Relaxed structures from a DFT study of an O vacancy holding one H in amorphous InGaZnO4 of low density (5.53 g/cm³)

They can include metastable forms and reference structures, such as a clean host or a free molecule. Learned potentials proposed many of the starting structures, and made any amorphous part.

A periodic cell (Ga24HIn24O95Zn24, charge +1), relaxed in HSE06:
168
Lattice="13.0894 0 0 0 13.0894 0 0 0 13.0894" pbc="T T T"
O 7.628 2.347 0.135
Ga 4.013 0.997 0.171
Zn 3.578 4.337 0.16
O 9.751 6.927 0.292
O 11.671 12.008 0.331
Ga 9.394 2.459 0.356
In 9.871 10.782 0.373
O 9.713 4.321 0.471
Zn 11.448 7.696 0.628
In 13.068 10.337 0.608
O 4.654 2.611 0.805
O 1.77 3.767 0.754
O 12.891 6.252 0.806
O 4.255 10.518 0.908
O 5.354 8.061 0.987
Zn 5.733 11.791 1.143
O 1.443 8.837 1.206
Zn 2.59 11.257 1.194
O 2.849 0.187 1.348
Ga 6.427 2.184 1.4
Zn 7.194 8.733 1.373
O 0.075 1.235 1.558
O 11.236 9.465 1.584
O 4.256 5.364 1.849
O 10.205 1.81 1.851
In 9.274 5.722 2.047
Ga 5.646 6.544 2.028
O 9.369 11.997 1.982
O 6.076 0.468 2.057
Ga 1.009 2.732 2.078
O 7.469 6.772 2.081
O 0.921 11.417 2.125
In 11.28 0.03 2.206
O 6.68 10.478 2.306
Zn 4.653 9.327 2.453
Zn 4.237 3.528 2.714
O 12.669 3.764 2.718
O 6.241 3.241 2.917
In 12.804 5.818 2.908
O 10.891 6.813 3.021
Ga 11.026 2.915 3.057
Zn 1.629 8.65 3.103
Ga 8.095 11.366 3.11
O 2.433 2.379 3.24
Zn 2.681 0.389 3.295
O 9.833 4.221 3.547
O 1.478 6.715 3.535
O 4.986 7.429 3.61
O 3.165 9.707 3.567
Zn 3.359 6.171 3.705
In 11.102 9.708 3.657
Ga 5.816 0.235 3.835
O 11.74 11.691 3.752
Ga 0.456 11.396 3.871
O 11.511 1.366 3.991
O 9.071 10.141 4.036
O 4.241 12.529 4.056
O 0.354 9.586 4.445
O 7.398 12.53 4.37
O 3.936 4.364 4.483
Ga 6.531 3.17 4.706
O 1.639 12.496 4.67
Ga 10.763 6.708 4.91
Zn 2.455 3.149 5.031
O 12.341 5.791 5.113
O 7.549 7.821 5.143
O 5.624 1.578 5.162
O 8.123 2.401 5.243
Ga 5.721 8.14 5.152
In 3.696 10.842 5.158
O 10.573 8.501 5.341
Ga 8.775 9.122 5.501
O 5.55 9.925 5.501
Zn 1.221 6.358 5.577
In 9.447 3.863 5.712
O 6.421 4.708 5.668
Ga 11.422 1.24 5.773
O 9.432 5.882 5.835
O 3.141 6.561 5.792
In 8.006 0.487 6.029
O 1.389 4.371 6.08
Ga 4.55 5.266 6.065
O 11.262 3.037 6.17
Ga 0.95 9.501 6.288
O 2.628 1.75 6.487
In 7.478 6.257 6.573
O 5.446 6.993 6.642
O 9.913 0.604 6.687
O 2.795 9.483 6.698
In 1.476 12.997 6.719
In 4.529 0.943 6.793
O 0.407 7.829 6.795
In 12.606 4.367 6.879
O 0.423 11.112 6.924
O 3.542 12.17 6.892
O 12.609 0.615 7.008
O 8.281 9.852 7.102
Zn 6.47 10.593 7.108
O 6.53 12.699 7.244
O 4.183 4.076 7.38
Zn 3.554 7.642 7.357
Zn 2.328 3.482 7.695
In 11.52 11.701 7.662
H 10.829 9.376 7.784
O 9.156 3.807 7.918
O 11.652 5.801 8.041
Ga 12.335 7.468 8.141
Zn 9.819 1.879 8.229
O 8.253 6.721 8.382
O 10.777 8.633 8.413
In 3.435 10.776 8.44
O 0.474 3.426 8.53
Zn 8.698 8.572 8.485
O 5.238 9.742 8.455
O 5.029 1.427 8.805
O 1.491 0.313 8.903
Zn 13.019 1.558 8.863
Ga 6.622 0.396 8.979
O 8.032 1.487 8.976
In 9.828 5.515 8.999
Zn 4.8 3.634 9.124
O 2.916 7.032 9.081
O 11.204 1.68 9.54
O 1.805 10.245 9.503
Zn 7.966 3.304 9.582
O 2.922 3.244 9.687
O 13.03 7.937 9.735
Zn 1.798 8.398 9.824
O 6.388 4.263 9.909
In 3.111 1.194 9.951
Ga 5.809 8.877 9.966
O 3.709 12.23 10.032
O 7.679 9.063 10.103
O 12.042 11.37 10.114
Zn 1.176 4.191 10.25
O 6.65 12.105 10.17
O 5.341 7.19 10.406
In 0.998 11.886 10.432
In 11.756 9.326 10.514
O 9.605 4.017 10.653
Ga 3.44 6.508 10.817
O 10.075 6.643 10.751
Ga 11.153 2.928 10.922
Ga 6.142 5.642 11.084
In 8.106 10.88 11.061
O 0.046 0.562 11.248
Ga 5.064 11.803 11.15
O 12.629 3.882 11.321
O 10.003 9.646 11.447
O 5.336 10.001 11.369
O 1.714 5.722 11.503
In 11.167 12.975 11.45
O 2.886 8.109 11.704
O 4.444 5.231 11.772
In 8.736 7.978 11.777
O 7.663 6.101 11.945
O 9.294 12.225 11.927
O 2.752 1.274 11.97
Ga 9.443 5.375 12.056
O 10.536 1.778 12.187
O 12.608 8.735 12.36
O 1.394 11.482 12.503
O 5.251 12.853 12.625
Zn 4.27 9.029 12.717
Zn 0.362 4.646 12.846
In 1.194 7.465 12.77
O 8.048 9.648 13
In 1.067 0.439 13.057
